Relaxed structures from a DFT study of an O vacancy near the interface of amorphous SiO2 on amorphous InGaZnO4 (model 2)

They can include metastable forms and reference structures, such as a clean host or a free molecule. Learned potentials proposed many of the starting structures, and made any amorphous part.

A reaction's end (Ga20HIn20O149Si35Zn20, charge +1), relaxed in r2SCAN:
245
Lattice="11 0 0 0 11 0 0 0 26.7144" pbc="T T T"
In 8.393 5.788 0.071
In 10.996 9.068 0.068
Zn 9.031 1.203 0.243
O 6.995 1.47 0.174
O 3.543 9.075 0.161
O 7.258 3.962 0.535
Zn 10.746 3.555 0.609
O 6.709 6.914 0.737
Zn 5.891 0.169 0.936
O 6.804 9.492 0.911
O 9.747 10.588 0.999
Ga 2.557 10.54 1.095
Zn 2.665 7.583 1.229
O 9.751 7.87 1.322
Zn 2.376 2.582 1.713
O 3.956 6.265 1.691
O 4.235 0.092 1.783
O 9.571 2.461 1.822
O 1.466 9.2 1.821
O 1.041 4.109 2.013
O 1.627 0.879 2.143
O 9.08 5.371 2.088
In 8.499 9.28 2.276
Zn 10.574 0.76 2.441
Zn 10.712 6.601 2.355
In 7.902 3.485 2.592
In 5.722 6.7 2.58
O 3.51 3.342 3.013
O 1.492 6.86 2.963
In 2.835 5.27 3.185
O 6.609 2.066 3.391
O 7.462 7.694 3.447
Ga 4.577 10.321 3.45
O 8.943 10.888 3.543
O 6.754 5.117 3.639
Ga 1.65 8.615 3.637
O 3.559 8.81 3.737
In 0.049 3.623 3.766
Ga 8.492 6.04 3.823
O 6.367 10.245 3.786
Zn 4.83 2.448 4.044
Zn 1.936 0.831 4.189
O 0.212 1.671 4.289
Ga 7.377 0.73 4.437
O 9.164 4.128 4.416
O 4.435 6.301 4.408
O 10.058 6.815 4.415
O 3.854 0.673 4.485
O 0.93 10.04 4.609
Zn 10.091 0.158 5.149
O 1.525 4.659 5.102
Zn 6.873 8.73 5.109
Ga 5.726 5.204 5.321
Ga 3.745 7.766 5.452
O 4.557 3.705 5.64
O 1.816 7.81 5.565
O 8.649 1.435 5.66
O 5.032 9.066 6.048
Ga 2.758 3.649 6.137
In 0.224 6.354 6.093
O 6.642 6.819 6.098
O 8.301 9.654 6.063
O 6.166 1.032 6.231
O 2.458 1.825 6.387
O 7.037 4.293 6.385
Ga 1.106 9.499 6.439
In 4.286 0.142 6.508
In 9.063 3.343 6.452
O 10.984 10.981 6.929
O 4.035 6.682 7.008
O 9.524 5.399 7.102
Zn 6.153 2.764 7.236
Zn 7.861 0.491 7.266
Ga 7.73 5.881 7.27
O 2.675 9.946 7.29
Ga 0.915 1.47 7.399
O 10.932 3.03 7.433
O 10.855 8.352 7.411
Zn 5.581 7.797 7.541
Ga 9.054 8.899 7.51
O 2.696 4.151 7.948
O 8.041 2.357 8.147
O 1.102 6.163 8.131
Ga 3 6.038 8.322
O 8.143 7.527 8.354
O 4.496 0.58 8.616
Zn 0.652 4.326 8.643
O 8.396 10.215 8.732
Zn 3.371 2.494 8.857
O 5.363 3.088 8.971
O 7.154 5.32 8.996
O 1.681 1.444 9.092
Ga 0.622 7.826 9.159
In 3.549 9.735 9.175
O 5.344 8.572 9.257
O 2.546 7.773 9.516
Ga 8.568 2.722 9.849
O 4.176 5.785 9.787
Ga 8.706 6.132 9.774
Ga 5.662 4.665 9.873
O 0.485 9.564 10.035
Zn 9.864 10.632 9.975
In 7.18 9.002 10.113
O 9.953 1.544 10.17
O 10.293 7.065 10.151
O 9.25 4.386 10.411
In 5.265 1.313 10.458
Ga 0.686 1.999 10.509
O 1.037 3.847 10.713
O 3.691 2.661 10.856
Ga 3.574 7.069 11.041
O 7.294 2.033 11.083
O 7.849 7.173 11.101
O 3.468 10.663 11.056
O 6.061 10.485 11.339
O 8.778 9.756 11.463
Ga 2.721 3.929 11.665
O 5.968 4.71 11.71
In 1.546 10.142 11.727
Zn 10.519 4.648 11.902
O 0.922 1.143 12.1
In 9.742 7.96 12.124
O 2.926 5.716 12.177
O 2.782 8.311 12.243
O 5.23 7.606 12.335
In 7.597 0.299 12.46
Zn 6.892 3.288 12.639
In 6.951 6.258 12.72
O 10.827 6.302 12.736
In 4.352 9.78 12.782
H 4.703 7.28 13.086
Zn 1.506 6.987 13.187
O 0.344 9.033 13.252
O 2.596 3.501 13.449
O 6.14 1.776 13.484
O 10.348 3.468 13.619
O 8.016 4.608 13.612
O 8.369 7.426 13.753
O 2.417 10.51 13.796
O 8.934 0.701 13.866
In 0.984 2.138 13.892
O 5.617 10.436 14.24
In 3.659 5.115 14.26
Si 1.122 9.832 14.473
Si 9.189 4.04 14.628
Si 5.604 0.965 14.794
O 0.107 10.992 14.993
O 2.119 6.437 15.056
Si 9.468 10.911 15.14
O 4.127 1.465 15.233
O 8.84 9.432 15.245
Si 8.16 7.984 15.255
O 6.533 7.858 15.407
O 8.396 2.944 15.505
Si 5.193 7.011 15.578
O 4.008 8.119 15.553
O 1.44 8.879 15.727
O 1.625 2.39 15.752
O 9.822 5.042 15.751
Si 2.483 7.693 16.029
O 6.578 1.165 16.079
Si 3.153 2.348 16.161
O 3.879 3.887 16.192
O 9.135 0.647 16.531
O 8.741 7.208 16.527
Si 7.999 1.788 16.554
O 5.186 6.068 16.884
Si 9.34 5.822 17.099
Si 4.663 4.631 17.447
O 2.569 7.481 17.61
O 3.159 1.872 17.689
O 5.91 3.775 17.926
O 8.205 5 17.9
O 8.001 2.354 18.061
O 10.493 6.189 18.166
O 0.733 0.756 18.426
Si 7.405 3.764 18.562
O 3.639 4.831 18.645
Si 2.007 1.736 18.81
Si 2.575 7.902 19.181
O 1.408 3.169 19.257
O 9.842 9.76 19.285
O 2.985 9.441 19.44
Si 10.845 0.025 19.586
Si 10.839 6.545 19.721
O 1.12 7.521 19.742
O 2.87 1.058 20.005
O 3.644 7.033 20.004
Si 3.804 5.443 20.147
O 7.395 3.843 20.166
O 9.937 1.125 20.378
O 0.131 5.137 20.487
O 9.691 7.418 20.476
Si 2.55 10.569 20.537
Si 9.282 8.981 20.643
O 0.953 10.456 20.636
Si 1.265 3.982 20.653
O 5.275 5.231 20.702
O 2.662 4.727 21.026
O 7.692 9.044 21.003
Si 6.502 4.453 21.381
Si 9.397 0.591 21.821
O 0.984 2.867 21.789
O 7.774 0.545 21.916
O 9.819 9.977 21.868
O 3.187 10.435 21.986
O 7.347 5.497 22.243
O 5.866 3.267 22.266
O 5.648 9.892 22.34
Si 7.238 10.023 22.25
O 10.042 1.525 22.966
Si 4.389 10.62 23.026
Si 0.464 2.28 23.192
O 4.836 1.129 23.369
O 9.625 5.008 23.398
O 8.819 7.423 23.375
Si 8.262 5.897 23.513
Si 5.295 2.646 23.622
O 7.835 9.747 23.743
O 1.392 1.24 24.042
O 3.952 3.396 24.197
O 0.479 3.504 24.234
O 0.945 6.035 24.284
Si 8.877 8.682 24.395
O 3.889 9.947 24.398
Si 10.783 4.921 24.495
O 6.449 2.814 24.762
O 3.223 7.374 24.822
O 10.312 9.197 24.847
O 7.547 5.639 24.91
Si 2.055 6.403 25.402
Si 4.011 8.683 25.383
O 5.595 8.348 25.454
Si 1.213 1.294 25.666
Si 3.468 3.556 25.728
O 8.178 8.178 25.806
O 2.749 4.987 25.932
O 10.236 4.939 26.046
O 10.797 1.866 26.214
O 2.391 2.387 26.269
O 1.535 10.83 26.269
Si 6.371 2.925 26.381
Si 6.749 8.262 26.55
O 1.298 7.179 26.604
O 4.767 3.211 26.686

A reaction's end (Ga20HIn20O149Si35Zn20, charge +1), relaxed in r2SCAN:
245
Lattice="11 0 0 0 11 0 0 0 26.7144" pbc="T T T"
In 8.441 5.845 0.121
In 0.004 9.066 0.06
O 3.526 9.107 0.112
Zn 9.038 1.195 0.229
O 6.994 1.511 0.166
Zn 10.748 3.545 0.612
O 7.243 4.013 0.567
O 6.728 6.963 0.737
O 6.796 9.53 0.918
Zn 5.9 0.22 0.96
O 9.75 10.575 0.997
Ga 2.553 10.557 1.078
Zn 2.697 7.607 1.224
O 9.734 7.824 1.278
Zn 2.365 2.575 1.737
O 3.975 6.276 1.691
O 4.238 0.077 1.784
O 9.566 2.437 1.799
O 1.461 9.207 1.802
O 1.035 4.101 2.029
O 9.1 5.355 2.112
O 1.628 0.87 2.15
In 8.495 9.259 2.261
Zn 10.723 6.592 2.356
Zn 10.569 0.748 2.451
In 7.916 3.471 2.591
In 5.751 6.676 2.581
O 1.504 6.863 2.945
O 3.518 3.342 3.016
In 2.848 5.273 3.177
O 6.625 2.041 3.383
Ga 4.586 10.291 3.449
O 7.485 7.673 3.459
Ga 1.637 8.617 3.621
O 8.953 10.839 3.555
O 6.777 5.103 3.669
O 3.543 8.787 3.703
In 0.072 3.611 3.799
Ga 8.512 6.015 3.85
O 6.381 10.224 3.776
Zn 4.843 2.429 4.03
Zn 1.939 0.815 4.213
O 0.195 1.642 4.277
Ga 7.384 0.703 4.437
O 9.166 4.088 4.414
O 4.473 6.287 4.408
O 10.086 6.786 4.413
O 3.874 0.654 4.473
O 0.93 10.018 4.624
O 1.551 4.648 5.099
Zn 6.903 8.715 5.111
Zn 10.096 0.108 5.16
Ga 5.753 5.193 5.356
Ga 3.737 7.751 5.419
O 4.589 3.675 5.631
O 1.805 7.785 5.565
O 8.644 1.365 5.679
O 5.027 9.053 5.963
Ga 2.787 3.603 6.1
In 0.228 6.349 6.116
O 8.318 9.563 6.137
O 6.707 6.802 6.175
O 6.173 0.999 6.259
O 2.439 1.782 6.315
In 9.045 3.293 6.433
O 7.038 4.276 6.439
In 4.294 0.121 6.501
Ga 1.101 9.445 6.464
O 10.981 10.921 6.943
O 4.035 6.68 6.977
O 9.555 5.35 7.073
Zn 7.856 0.414 7.303
Zn 6.152 2.727 7.277
O 10.935 2.965 7.347
O 2.686 9.925 7.268
Ga 0.928 1.414 7.368
Ga 7.778 5.84 7.357
Zn 5.579 7.811 7.476
O 10.87 8.291 7.492
Ga 9.06 8.849 7.615
O 2.737 4.105 7.903
O 8.031 2.323 8.141
O 1.143 6.139 8.18
Ga 3.044 5.992 8.305
Zn 0.695 4.258 8.509
O 4.442 0.621 8.623
O 8.297 7.428 8.55
O 8.363 10.151 8.799
Zn 3.361 2.479 8.913
O 5.378 3.045 9.039
O 1.677 1.409 9.066
O 7.192 5.264 9.064
O 5.455 8.778 9.056
In 3.557 9.735 9.152
Ga 0.665 7.742 9.259
O 2.618 7.782 9.558
O 4.253 5.769 9.703
Ga 8.593 2.725 9.819
Ga 5.685 4.635 9.921
Ga 8.68 6.077 9.946
O 0.489 9.473 10.05
Zn 9.876 10.541 9.97
O 9.918 1.483 10.113
In 7.112 8.825 10.285
O 9.337 4.35 10.374
In 5.269 1.301 10.478
Ga 0.65 1.979 10.462
O 1.104 3.822 10.473
O 10.474 6.854 10.457
O 3.683 2.625 10.961
Ga 3.726 7.059 11.017
O 7.351 2.067 11.112
O 3.492 10.645 11.068
Zn 10.868 5.013 11.441
O 7.929 7.028 11.369
O 6.143 10.547 11.404
O 8.815 9.649 11.499
Ga 2.727 3.972 11.659
O 5.969 4.717 11.74
O 5.339 7.798 11.721
In 1.558 10.071 11.74
O 0.71 0.974 11.977
O 2.877 5.749 12.01
In 7.839 0.365 12.312
O 2.779 8.364 12.324
In 9.708 7.823 12.388
In 4.545 9.565 12.54
Zn 6.854 3.314 12.669
In 6.559 6.349 12.973
O 1.8 3.526 13.145
O 0.03 6.034 13.065
Zn 1.791 6.941 13.168
O 0.276 8.985 13.321
O 6.179 1.678 13.469
O 8.02 4.471 13.73
In 1.041 1.715 13.88
O 2.1 10.777 13.879
O 8.388 7.445 13.986
O 10.289 3.062 14.124
O 8.474 0.119 14.181
O 5.278 10.433 14.387
Si 0.979 9.817 14.547
In 0.813 4.668 14.619
Si 5.475 1.073 14.772
Si 9.016 3.799 14.799
O 3.987 1.667 15.002
H 5.707 9.78 14.99
O 4.007 7.941 15.145
O 1.956 6.358 15.175
O 10.93 10.936 15.156
Si 5.436 7.129 15.259
Si 9.325 10.687 15.441
Si 8.154 7.926 15.501
O 1.659 2.896 15.603
O 6.546 8.333 15.607
O 1.563 8.884 15.705
O 8.135 2.904 15.8
O 9.881 4.883 15.822
O 9.158 9.133 15.843
Si 2.586 7.649 15.939
Si 3.191 2.624 16.056
O 6.313 1.096 16.155
O 4.079 3.969 16.156
O 5.323 6.179 16.56
O 8.345 6.782 16.628
O 8.891 0.547 16.724
Si 7.73 1.658 16.741
Si 9.348 5.663 17.206
Si 4.826 4.833 17.3
O 3.067 1.884 17.469
O 2.876 7.607 17.513
O 6.095 4.103 17.927
O 10.534 6.328 18.065
O 8.627 4.606 18.157
O 0.726 0.83 18.331
O 7.642 2.131 18.271
O 3.788 5.053 18.503
Si 2.014 1.801 18.683
Si 7.432 3.671 18.71
Si 2.719 8.008 19.083
O 1.447 3.241 19.154
O 9.888 9.825 19.236
O 3.106 9.546 19.366
Si 10.887 0.092 19.524
O 1.217 7.639 19.523
Si 10.949 6.657 19.624
O 2.925 1.153 19.852
O 3.702 7.139 20.008
Si 3.905 5.546 20.05
O 9.99 1.197 20.317
O 7.386 3.782 20.302
O 0.261 5.249 20.378
O 9.823 7.503 20.437
Si 2.634 10.677 20.441
O 1.037 10.538 20.535
Si 1.353 4.051 20.564
Si 9.36 9.051 20.609
O 5.353 5.322 20.655
O 2.777 4.756 20.886
O 7.772 9.09 20.979
Si 6.477 4.492 21.441
O 1.056 2.967 21.733
Si 9.454 0.665 21.765
O 9.905 10.059 21.814
O 7.833 0.601 21.858
O 3.269 10.599 21.894
Si 7.296 10.082 22.21
O 5.751 3.341 22.296
O 7.32 5.52 22.319
O 5.704 9.952 22.292
O 10.104 1.613 22.891
Si 4.436 10.661 22.99
Si 0.529 2.355 23.138
O 4.901 1.138 23.439
O 9.628 5.048 23.413
O 8.812 7.466 23.374
Si 8.271 5.94 23.555
Si 5.27 2.684 23.666
O 7.898 9.821 23.699
O 1.424 1.296 24.01
O 3.906 3.389 24.231
O 0.519 3.558 24.199
O 0.946 6.077 24.29
O 3.875 9.909 24.294
Si 8.892 8.732 24.385
Si 10.795 4.952 24.502
O 6.439 2.909 24.78
O 3.244 7.364 24.815
O 10.341 9.212 24.833
O 7.588 5.705 24.969
Si 4.011 8.698 25.344
Si 2.062 6.423 25.408
O 5.599 8.392 25.443
Si 1.206 1.319 25.637
Si 3.446 3.571 25.764
O 8.174 8.277 25.795
O 2.735 5.006 25.957
O 10.26 4.945 26.056
O 10.779 1.88 26.164
O 1.534 10.86 26.246
O 2.366 2.407 26.289
Si 6.367 2.976 26.404
Si 6.749 8.31 26.545
O 1.315 7.206 26.608
O 4.754 3.231 26.711

A reaction's end (Ga20HIn20O149Si35Zn20, charge +1), relaxed in r2SCAN:
245
Lattice="11 0 0 0 11 0 0 0 26.7144" pbc="T T T"
O 4.758 3.215 0.005
In 0.003 9.06 0.038
In 8.444 5.846 0.113
O 3.524 9.084 0.106
Zn 9.042 1.196 0.236
O 7.006 1.509 0.183
Zn 10.759 3.544 0.613
O 7.247 4.014 0.576
O 6.717 6.953 0.723
Zn 5.905 0.208 0.945
O 6.806 9.522 0.902
O 9.758 10.571 0.985
Ga 2.56 10.534 1.075
Zn 2.693 7.587 1.216
O 9.739 7.824 1.264
Zn 2.381 2.562 1.733
O 3.981 6.265 1.684
O 4.247 0.061 1.774
O 9.582 2.437 1.806
O 1.469 9.19 1.803
O 1.056 4.09 2.02
O 1.643 0.856 2.141
O 9.12 5.36 2.104
In 8.505 9.264 2.249
Zn 10.737 6.604 2.344
Zn 10.589 0.743 2.442
In 7.935 3.477 2.594
In 5.757 6.678 2.573
O 1.516 6.853 2.946
O 3.527 3.326 3.021
In 2.862 5.263 3.171
O 6.649 2.045 3.385
O 7.5 7.678 3.441
Ga 4.612 10.288 3.441
O 8.98 10.844 3.544
Ga 1.67 8.61 3.62
O 6.797 5.109 3.654
O 3.579 8.779 3.696
In 0.093 3.609 3.793
Ga 8.532 6.028 3.837
O 6.409 10.227 3.763
Zn 4.866 2.423 4.025
Zn 1.971 0.816 4.201
O 0.229 1.643 4.271
Ga 7.412 0.706 4.431
O 9.193 4.106 4.411
O 4.489 6.282 4.401
O 10.099 6.804 4.417
O 3.903 0.647 4.469
O 0.97 10.021 4.618
Zn 10.127 0.116 5.149
O 1.579 4.651 5.088
Zn 6.933 8.722 5.101
Ga 5.774 5.194 5.337
Ga 3.775 7.75 5.419
O 4.62 3.674 5.622
O 1.847 7.79 5.553
O 8.678 1.383 5.664
O 5.061 9.057 5.971
Ga 2.819 3.613 6.093
In 0.267 6.357 6.102
O 6.73 6.819 6.135
O 8.352 9.596 6.108
O 6.204 1.002 6.248
O 2.483 1.789 6.311
In 9.077 3.308 6.428
O 7.066 4.289 6.417
In 4.321 0.129 6.505
Ga 1.153 9.46 6.454
O 0.02 10.933 6.93
O 4.079 6.675 6.979
O 9.587 5.364 7.087
Zn 7.895 0.449 7.291
Zn 6.174 2.737 7.257
O 10.981 2.987 7.307
Ga 7.801 5.861 7.307
O 2.728 9.92 7.282
Ga 0.963 1.43 7.355
Zn 5.614 7.81 7.477
O 10.931 8.316 7.479
Ga 9.139 8.89 7.562
O 2.775 4.126 7.89
O 8.054 2.351 8.127
O 1.185 6.163 8.151
Ga 3.081 6.016 8.319
Zn 0.738 4.279 8.474
O 8.347 7.469 8.472
O 4.492 0.605 8.625
O 8.451 10.183 8.771
Zn 3.396 2.503 8.903
O 1.72 1.433 9.049
O 5.394 3.05 9.016
O 7.201 5.33 9.025
O 5.476 8.69 9.113
Ga 0.729 7.772 9.249
In 3.606 9.728 9.173
O 2.667 7.776 9.568
O 4.254 5.758 9.746
Ga 8.605 2.737 9.817
Ga 8.77 6.107 9.827
Ga 5.711 4.646 9.869
Zn 9.951 10.587 9.992
O 9.963 1.524 10.056
O 0.541 9.484 10.085
In 7.229 8.916 10.171
Ga 0.687 2.011 10.439
O 1.123 3.856 10.429
O 9.335 4.38 10.357
O 10.529 6.864 10.399
In 5.251 1.292 10.508
O 3.695 2.662 10.957
O 7.355 2.077 11.086
Ga 3.751 7.05 11.079
O 3.549 10.647 11.08
O 8.022 7.109 11.225
O 6.184 10.5 11.305
Zn 10.888 5.031 11.411
O 8.866 9.699 11.496
Ga 2.717 3.992 11.655
O 6.004 4.71 11.699
In 1.619 10.108 11.784
O 0.735 1 11.947
O 5.35 7.691 11.922
O 2.856 5.76 12.054
In 7.767 0.369 12.318
In 9.748 7.881 12.337
O 2.801 8.381 12.327
In 4.613 9.565 12.597
Zn 6.788 3.278 12.679
In 6.791 6.316 12.737
O 10.977 6.098 13.021
O 1.687 3.563 13.081
Zn 1.764 6.998 13.178
O 6.101 1.66 13.38
O 0.269 8.997 13.354
O 7.91 4.519 13.752
In 0.973 1.75 13.867
O 8.238 7.416 13.893
O 2.014 10.822 13.924
O 10.206 3.12 14.043
O 8.528 0.305 14.129
O 5.118 10.462 14.313
H 5.501 6.334 14.409
In 0.734 4.709 14.575
Si 0.905 9.863 14.598
Si 5.333 1.007 14.67
Si 8.947 3.81 14.783
O 3.917 1.811 14.918
O 1.815 6.421 15.179
O 10.859 10.979 15.205
O 3.86 7.995 15.341
Si 8.075 7.903 15.437
Si 9.245 10.721 15.403
O 1.582 2.972 15.563
Si 5.258 7.251 15.603
O 6.497 8.268 15.636
O 9.081 9.131 15.645
O 8.104 2.882 15.772
O 9.832 4.874 15.809
O 1.428 8.938 15.794
Si 3.124 2.701 16.011
Si 2.4 7.674 16.033
O 6.183 1.163 16.064
O 3.954 4.089 16.188
O 8.362 6.799 16.576
O 8.714 0.475 16.713
Si 7.595 1.64 16.682
O 5.188 6.291 16.874
Si 9.308 5.654 17.196
O 2.975 1.925 17.407
Si 4.697 4.84 17.41
O 2.639 7.529 17.607
O 5.993 4.082 17.924
O 8.525 4.616 18.114
O 10.486 6.292 18.09
O 7.549 2.126 18.218
O 0.664 0.826 18.334
O 3.673 4.947 18.633
Si 1.965 1.796 18.651
Si 7.349 3.657 18.675
O 1.398 3.22 19.175
Si 2.596 7.955 19.178
O 9.872 9.795 19.245
O 3.005 9.492 19.424
Si 10.834 0.093 19.536
Si 10.847 6.598 19.672
O 1.118 7.582 19.686
O 2.914 1.121 19.774
O 3.628 7.094 20.055
Si 3.804 5.5 20.156
O 9.904 1.174 20.324
O 7.316 3.782 20.267
O 0.133 5.175 20.405
O 9.693 7.457 20.431
Si 2.587 10.69 20.446
Si 1.258 4.006 20.593
Si 9.295 9.025 20.601
O 0.988 10.599 20.575
O 5.251 5.275 20.764
O 2.646 4.75 20.987
O 7.706 9.087 20.961
Si 6.439 4.449 21.454
O 0.979 2.886 21.729
Si 9.395 0.632 21.778
O 9.845 10.023 21.813
O 7.775 0.579 21.881
O 3.24 10.669 21.894
Si 7.24 10.056 22.212
O 5.774 3.257 22.304
O 7.305 5.471 22.318
O 5.649 9.922 22.296
O 10.053 1.554 22.921
Si 4.397 10.648 23.001
Si 0.48 2.3 23.151
O 9.623 5.03 23.405
O 8.791 7.439 23.357
O 4.899 1.094 23.513
Si 8.258 5.91 23.546
Si 5.282 2.644 23.689
O 7.853 9.78 23.695
O 1.396 1.256 24.016
O 3.921 3.374 24.235
O 0.493 3.52 24.192
O 0.951 6.038 24.285
O 3.812 9.859 24.272
Si 8.873 8.705 24.367
Si 10.788 4.924 24.494
O 6.451 2.893 24.796
O 3.256 7.316 24.827
O 10.321 9.194 24.812
O 7.584 5.678 24.965
Si 4.001 8.67 25.337
Si 2.059 6.387 25.41
O 5.596 8.401 25.428
Si 1.204 1.293 25.643
Si 3.451 3.545 25.766
O 8.17 8.244 25.784
O 10.255 4.929 26.048
O 2.722 4.969 25.967
O 10.787 1.868 26.179
O 1.525 10.83 26.249
O 2.38 2.369 26.282
Si 6.374 2.971 26.418
Si 6.745 8.301 26.532
O 1.309 7.185 26.6

A reaction's end (Ga20HIn20O149Si35Zn20, charge +1), relaxed in r2SCAN:
245
Lattice="11 0 0 0 11 0 0 0 26.7144" pbc="T T T"
In 8.426 5.829 0.111
O 3.516 9.1 0.107
In 10.987 9.06 0.055
Zn 9.022 1.188 0.222
O 6.979 1.501 0.166
Zn 10.734 3.535 0.609
O 7.229 4.003 0.568
O 6.721 6.952 0.735
Zn 5.881 0.205 0.949
O 6.781 9.518 0.91
O 9.732 10.57 0.995
Ga 2.539 10.549 1.069
Zn 2.683 7.603 1.216
O 9.721 7.823 1.279
Zn 2.35 2.573 1.724
O 3.961 6.272 1.685
O 4.22 0.073 1.78
O 9.55 2.43 1.796
O 1.445 9.202 1.794
O 1.018 4.098 2.025
O 1.609 0.867 2.138
O 9.086 5.349 2.107
Zn 10.71 6.581 2.341
In 8.479 9.255 2.257
Zn 10.549 0.745 2.445
In 7.903 3.464 2.591
In 5.737 6.674 2.574
O 1.487 6.858 2.94
O 3.498 3.338 3.01
In 2.833 5.271 3.17
O 6.608 2.042 3.39
Ga 4.565 10.287 3.445
O 7.467 7.671 3.458
Ga 1.611 8.613 3.611
O 8.932 10.835 3.557
O 6.763 5.102 3.665
O 3.517 8.784 3.694
In 0.061 3.61 3.799
Ga 8.498 6.014 3.84
O 6.361 10.219 3.763
Zn 4.821 2.426 4.019
Zn 1.919 0.802 4.187
O 0.186 1.642 4.277
Ga 7.359 0.697 4.44
O 9.153 4.085 4.411
O 4.458 6.287 4.402
O 10.067 6.785 4.407
O 3.845 0.651 4.465
O 0.909 10.015 4.614
O 1.539 4.65 5.096
Zn 6.886 8.718 5.107
Zn 10.078 0.114 5.153
Ga 5.742 5.2 5.349
Ga 3.709 7.752 5.405
O 4.58 3.676 5.629
O 1.775 7.786 5.561
O 8.624 1.365 5.679
O 5 9.056 5.946
Ga 2.777 3.62 6.107
In 0.2 6.353 6.112
O 6.154 0.974 6.232
O 6.688 6.804 6.181
O 8.286 9.56 6.157
O 2.445 1.798 6.348
In 9.027 3.29 6.432
O 7.027 4.289 6.438
In 4.261 0.118 6.493
Ga 1.072 9.443 6.46
O 10.965 10.926 6.927
O 3.998 6.686 6.964
O 9.538 5.343 7.073
Zn 6.132 2.711 7.197
Zn 7.841 0.407 7.309
O 10.918 2.966 7.338
O 2.657 9.917 7.27
Ga 0.909 1.414 7.362
Ga 7.77 5.848 7.361
Zn 5.551 7.815 7.457
O 10.835 8.3 7.496
Ga 9.026 8.852 7.642
O 2.712 4.14 7.907
O 8 2.321 8.137
O 1.09 6.146 8.177
Ga 2.991 6.045 8.303
Zn 0.672 4.262 8.496
O 4.41 0.627 8.602
O 8.279 7.405 8.563
O 8.313 10.141 8.819
Zn 3.321 2.471 8.869
O 5.338 3.05 8.942
O 5.405 8.749 9.046
O 1.647 1.417 9.067
O 7.182 5.249 9.082
In 3.534 9.739 9.153
Ga 0.607 7.744 9.267
O 2.566 7.764 9.556
O 4.249 5.826 9.674
Ga 8.552 2.713 9.824
Ga 5.62 4.639 9.773
Ga 8.664 6.083 9.971
O 9.883 1.479 10.097
O 0.371 9.444 10.095
Zn 9.757 10.541 10.075
In 7.022 8.836 10.329
In 5.267 1.343 10.423
O 9.282 4.34 10.417
Ga 0.604 1.965 10.457
O 1.054 3.829 10.47
O 10.44 6.836 10.478
O 3.725 2.71 10.911
Ga 3.739 7.108 11.021
O 3.411 10.609 11.049
O 7.291 2.13 11.114
O 6.062 10.597 11.298
O 7.913 6.994 11.419
Zn 10.791 4.978 11.496
Ga 2.632 3.938 11.63
O 8.682 9.638 11.56
O 5.852 4.749 11.73
O 5.343 7.874 11.731
In 1.507 10.046 11.735
O 0.717 0.985 11.977
H 4.928 4.837 12.047
O 3.144 5.652 12.082
O 2.748 8.297 12.299
In 7.611 0.335 12.442
In 9.719 7.854 12.394
In 4.458 9.628 12.619
Zn 6.96 3.342 12.687
O 1.748 3.522 13.133
O 0.105 6.035 13.067
In 6.64 6.526 13.094
Zn 1.906 6.826 13.181
O 0.23 9.049 13.317
O 6.202 1.782 13.486
O 8.065 4.569 13.669
O 2.144 10.723 13.834
In 1.02 1.698 13.891
O 8.443 7.498 14.042
O 8.758 0.371 14.055
O 10.284 3.113 14.147
O 5.399 10.467 14.188
Si 1.006 9.815 14.54
Si 5.465 0.99 14.709
In 0.823 4.656 14.665
Si 9.009 3.869 14.792
O 3.985 1.629 14.99
O 2.021 6.321 15.189
O 4.006 7.99 15.174
O 0.044 10.993 15.195
Si 5.458 7.25 15.342
Si 9.405 10.83 15.389
O 1.684 2.881 15.589
Si 8.206 8.018 15.558
O 6.614 8.33 15.732
O 1.531 8.837 15.685
O 8.053 3.023 15.76
O 9.881 4.934 15.824
O 9.162 9.287 15.779
Si 3.222 2.595 16.042
Si 2.593 7.645 15.953
O 6.333 1.098 16.093
O 4.106 3.947 16.142
O 5.294 6.192 16.548
O 8.951 0.706 16.65
Si 7.704 1.727 16.676
O 8.505 6.917 16.701
Si 9.405 5.705 17.235
Si 4.818 4.839 17.285
O 3.074 1.888 17.471
O 2.849 7.614 17.531
O 6.099 4.16 17.94
O 10.635 6.279 18.097
O 7.634 2.177 18.218
O 8.628 4.664 18.158
O 0.732 0.83 18.327
O 3.768 5.048 18.484
Si 2.018 1.803 18.679
Si 7.441 3.705 18.694
Si 2.733 8.007 19.107
O 1.443 3.24 19.158
O 9.895 9.819 19.225
O 3.12 9.544 19.388
Si 10.89 0.09 19.515
O 1.245 7.635 19.594
Si 10.984 6.643 19.663
O 2.926 1.157 19.852
Si 3.914 5.531 20.033
O 3.734 7.128 20.002
O 9.985 1.19 20.307
O 7.408 3.775 20.293
O 0.274 5.241 20.434
O 9.827 7.493 20.429
Si 2.635 10.683 20.445
O 1.037 10.542 20.532
Si 1.366 4.039 20.575
O 5.362 5.293 20.631
Si 9.362 9.042 20.595
O 2.793 4.744 20.883
O 7.773 9.079 20.965
Si 6.486 4.476 21.426
O 1.076 2.946 21.738
O 7.829 0.59 21.85
Si 9.45 0.656 21.753
O 9.902 10.05 21.805
O 3.26 10.614 21.904
Si 7.291 10.07 22.195
O 5.763 3.327 22.29
O 7.312 5.514 22.311
O 5.698 9.944 22.278
O 10.1 1.603 22.881
Si 4.438 10.656 22.987
Si 0.526 2.34 23.134
O 4.913 1.128 23.447
O 9.612 5.028 23.413
O 8.812 7.451 23.372
Si 8.26 5.928 23.548
Si 5.275 2.677 23.66
O 7.887 9.805 23.687
O 1.415 1.282 24.01
O 3.906 3.379 24.222
O 0.51 3.544 24.196
O 0.93 6.065 24.286
O 3.878 9.901 24.291
Si 8.883 8.721 24.377
Si 10.782 4.936 24.497
O 6.437 2.907 24.78
O 3.226 7.359 24.81
O 10.329 9.209 24.829
O 7.572 5.698 24.962
Si 4.001 8.688 25.338
Si 2.047 6.413 25.402
O 5.586 8.37 25.44
Si 1.194 1.309 25.634
Si 3.438 3.562 25.753
O 8.164 8.268 25.788
O 2.725 4.996 25.946
O 10.247 4.932 26.052
O 10.767 1.87 26.164
O 1.519 10.849 26.242
O 2.355 2.399 26.283
Si 6.354 2.967 26.402
Si 6.739 8.297 26.538
O 1.3 7.193 26.605
O 4.742 3.222 26.705
